Relaxed structures: PtNi2Ag3O6

One point defect at a time was put into PtNi2Ag3O6: O vacancy (site 1 of 2); Ag vacancy (site 1 of 2); Ni-on-Ag antisite (site 1 of 2). The perfect cell has 36 atoms. Its lattice was held, and the atoms relaxed.

A neutral O vacancy (site 1 of 2) in PtNi2Ag3O6 (C2/m), 36-atom cell, spin-polarized, relaxed in r2SCAN:
35
Lattice="0.9716 -4.5209 6.1663 0.9716 4.5209 6.1663 -7.8435 4.5209 0.1131" pbc="T T T"
Ag -2.538 1.477 0.062
Ag -7.726 4.521 0.427
O -5.223 3 2.128
O -2.475 1.512 2.151
Pt -6.21 4.521 3.02
Pt -3.393 0 3.138
Ni -0.81 1.524 3.091
Ni -3.465 3.039 3.154
O -1.562 0 4.049
O -4.268 1.508 4.143
O -7.037 3.042 4.094
O -7.037 5.999 4.094
O -1.677 3.021 4.153
O -4.339 4.521 4.18
Ag 0.942 -1.486 6.123
Ag 0.942 1.486 6.123
Ag -4.242 -1.497 6.221
Ag -1.618 0 6.191
Ag -4.242 1.497 6.221
Ag -1.567 3.043 6.228
Ag -4.236 4.521 6.24
O 0.953 -1.526 8.254
O -1.622 0 8.3
O -4.251 1.521 8.294
O 0.953 1.526 8.254
O -1.504 3.009 8.317
O -4.178 4.521 8.331
Pt 0.139 0 9.299
Ni -2.494 1.482 9.32
Ni -5.086 3.035 9.348
Ni 0.162 2.996 9.257
Ni -5.086 6.007 9.348
O -0.706 1.5 10.32
O -3.297 3.013 10.31
O -5.957 4.521 10.434

A neutral O vacancy (site 1 of 2) in PtNi2Ag3O6 (C2/m), 36-atom cell, spin-polarized, relaxed in PBEsol:
35
Lattice="0.9636 -4.4915 6.1274 0.9636 4.4915 6.1274 -7.788 4.4915 0.1139" pbc="T T T"
Ag -2.539 1.47 0.058
Ag -7.704 4.492 0.493
O -2.49 1.525 2.14
O -5.164 2.957 2.144
Ni -0.795 1.486 3.041
Pt -6.153 4.492 3.01
Pt -3.384 0 3.119
Ni -3.428 3.013 3.139
O -1.548 0 4
O -4.255 1.511 4.122
O -6.973 3.006 4.062
O -1.685 3.006 4.12
O -4.233 4.492 4.146
O -6.973 5.977 4.062
Ag 0.935 -1.479 6.08
Ag -1.606 0 6.139
Ag 0.935 1.479 6.08
Ag -4.223 -1.488 6.198
Ag -4.223 1.488 6.198
Ag -1.575 3.021 6.185
Ag -4.202 4.492 6.205
O 0.964 -1.524 8.199
O -1.625 0 8.247
O 0.964 1.524 8.199
O -4.2 1.535 8.272
O -1.526 2.967 8.268
O -4.184 4.492 8.295
Pt 0.14 0 9.229
Ni 0.168 3.005 9.168
Ni -2.464 1.479 9.266
Ni -5.056 3.01 9.293
Ni -5.056 5.973 9.293
O -0.722 1.485 10.247
O -3.292 2.981 10.249
O -5.888 4.492 10.335

A neutral Ag vacancy (site 1 of 2) in PtNi2Ag3O6 (C2/m), 36-atom cell, spin-polarized, relaxed in r2SCAN:
{"group": "C2/m", "cell": {"a": 12.485, "b": 9.042, "c": 9.309, "beta": 123.47}, "sites": [["Ag", "4g", 0, 0.3358, 0], ["Ag", "4i", 0.1647, 0.5, 0.3406], ["Ag", "8j", 0.1608, 0.165, 0.3227], ["Ni", "4h", 0, 0.3335, 0.5], ["Ni", "8j", 0.169, 0.1639, 0.8321], ["O", "4i", 0.0115, 0.5, 0.3664], ["O", "4i", 0.1497, 0, 0.9429], ["O", "4i", 0.1857, 0, 0.6925], ["O", "8j", 0.0083, 0.1637, 0.3603], ["O", "8j", 0.1549, 0.3325, 0.9737], ["O", "8j", 0.1878, 0.3284, 0.7172], ["Pt", "2c", 0, 0, 0.5], ["Pt", "4i", 0.1702, 0.5, 0.8428]]}

A neutral Ag vacancy (site 1 of 2) in PtNi2Ag3O6 (C2/m), 36-atom cell, spin-polarized, relaxed in PBEsol:
{"group": "C2/m", "cell": {"a": 12.405, "b": 8.983, "c": 9.248, "beta": 123.51}, "sites": [["Ag", "4g", 0, 0.3365, 0], ["Ag", "4i", 0.1653, 0.5, 0.3394], ["Ag", "8j", 0.1646, 0.167, 0.3293], ["Ni", "4h", 0, 0.3328, 0.5], ["Ni", "8j", 0.1686, 0.1643, 0.8334], ["O", "4i", 0.0137, 0.5, 0.3721], ["O", "4i", 0.1508, 0, 0.9467], ["O", "4i", 0.1856, 0, 0.6973], ["O", "8j", 0.011, 0.1668, 0.3642], ["O", "8j", 0.1531, 0.3306, 0.9698], ["O", "8j", 0.1855, 0.3285, 0.7126], ["Pt", "2c", 0, 0, 0.5], ["Pt", "4i", 0.169, 0.5, 0.8399]]}

A neutral Ni-on-Ag antisite (site 1 of 2) in PtNi2Ag3O6 (C2/m), 36-atom cell, spin-polarized, relaxed in r2SCAN (doubtful):
{"group": "C2/m", "cell": {"a": 12.485, "b": 9.042, "c": 9.309, "beta": 123.47}, "sites": [["Ag", "4g", 0, 0.3344, 0], ["Ag", "4i", 0.1655, 0.5, 0.3275], ["Ag", "8j", 0.1628, 0.1628, 0.3291], ["Ni", "2a", 0, 0, 0], ["Ni", "4h", 0, 0.335, 0.5], ["Ni", "8j", 0.1645, 0.1668, 0.8338], ["O", "4i", 0.013, 0.5, 0.3625], ["O", "4i", 0.1344, 0, 0.9727], ["O", "4i", 0.1825, 0, 0.7111], ["O", "8j", 0.0145, 0.1673, 0.3681], ["O", "8j", 0.1553, 0.3348, 0.9649], ["O", "8j", 0.1849, 0.3336, 0.7012], ["Pt", "2c", 0, 0, 0.5], ["Pt", "4i", 0.1728, 0.5, 0.8337]]}

A neutral Ni-on-Ag antisite (site 1 of 2) in PtNi2Ag3O6 (C2/m), 36-atom cell, spin-polarized, relaxed in PBEsol (doubtful):
{"group": "C2/m", "cell": {"a": 12.405, "b": 8.983, "c": 9.248, "beta": 123.51}, "sites": [["Ag", "4g", 0, 0.3311, 0], ["Ag", "4i", 0.1662, 0.5, 0.3279], ["Ag", "8j", 0.1629, 0.1633, 0.3278], ["Ni", "2a", 0, 0, 0], ["Ni", "4h", 0, 0.3345, 0.5], ["Ni", "8j", 0.1637, 0.1663, 0.8347], ["O", "4i", 0.0147, 0.5, 0.3677], ["O", "4i", 0.1338, 0, 0.969], ["O", "4i", 0.1822, 0, 0.7142], ["O", "8j", 0.0142, 0.1698, 0.3689], ["O", "8j", 0.1565, 0.3334, 0.9657], ["O", "8j", 0.1818, 0.3314, 0.6988], ["Pt", "2c", 0, 0, 0.5], ["Pt", "4i", 0.1726, 0.5, 0.8336]]}
